Relaxed point defects in TaGe (P213)

Each is one defect in a periodic cell, named by the atoms that it adds and removes. Nearby atoms may have rearranged, and its site needn't be the most stable one. Unless it was free, the lattice is the bulk crystal's, which may come from another functional.

One interstitial S atom (Ge32STa32), relaxed in r2SCAN with the lattice free:
65
Lattice="10.2716 -0.0294 -0.0294 -0.0294 10.2716 -0.0294 -0.0294 -0.0294 10.2716" pbc="T T T"
Ge 8.207 4.588 0.418
Ge 8.166 9.731 0.426
Ge 3.001 9.786 0.427
Ta 0.545 0.542 0.539
Ta 5.716 0.526 0.527
Ge 3.046 4.653 0.502
Ta 5.711 5.646 0.471
Ta 0.533 5.713 0.524
Ta 4.573 3.092 1.86
Ge 7.21 7.214 1.939
Ta 9.682 8.234 1.916
Ta 4.529 8.372 1.887
Ge 2.043 2.041 2.038
Ta 9.69 3.103 1.982
Ge 2.066 7.196 2.012
Ge 7.199 2.015 2.061
Ge 4.944 6.011 2.942
Ge 9.789 0.43 2.996
Ge 4.656 0.505 3.041
Ge 9.71 5.613 2.974
Ta 7.147 4.501 3.067
Ta 1.865 4.571 3.089
Ta 1.987 9.688 3.1
Ta 7.106 9.661 3.079
S 3.985 3.983 3.98
Ta 8.375 1.89 4.523
Ta 3.072 7.145 4.498
Ta 8.213 7.078 4.484
Ta 3.094 1.863 4.568
Ge 0.423 8.205 4.585
Ge 5.575 8.192 4.598
Ge 0.507 3.044 4.65
Ge 6.013 2.945 4.939
Ta 5.551 5.549 5.546
Ge 8.194 4.601 5.57
Ta 0.477 5.709 5.643
Ge 2.98 9.707 5.61
Ge 8.137 9.706 5.563
Ta 0.529 0.53 5.71
Ta 5.648 0.474 5.706
Ge 2.947 4.942 6.008
Ta 4.503 3.07 7.142
Ta 9.664 3.082 7.101
Ge 7.101 7.098 7.095
Ta 4.49 8.211 7.075
Ta 9.612 8.193 7.057
Ge 7.216 1.942 7.204
Ge 2.018 2.064 7.193
Ge 1.944 7.207 7.211
Ge 9.708 5.566 8.132
Ge 4.591 0.421 8.202
Ge 9.733 0.429 8.16
Ta 7.081 4.487 8.208
Ge 4.604 5.573 8.189
Ta 7.063 9.61 8.19
Ta 1.922 9.679 8.231
Ta 1.893 4.526 8.369
Ta 8.195 7.06 9.607
Ta 8.236 1.919 9.676
Ta 3.106 1.985 9.685
Ge 5.616 2.977 9.704
Ta 3.085 7.104 9.658
Ge 5.568 8.135 9.703
Ge 0.431 8.163 9.728
Ge 0.432 2.998 9.783
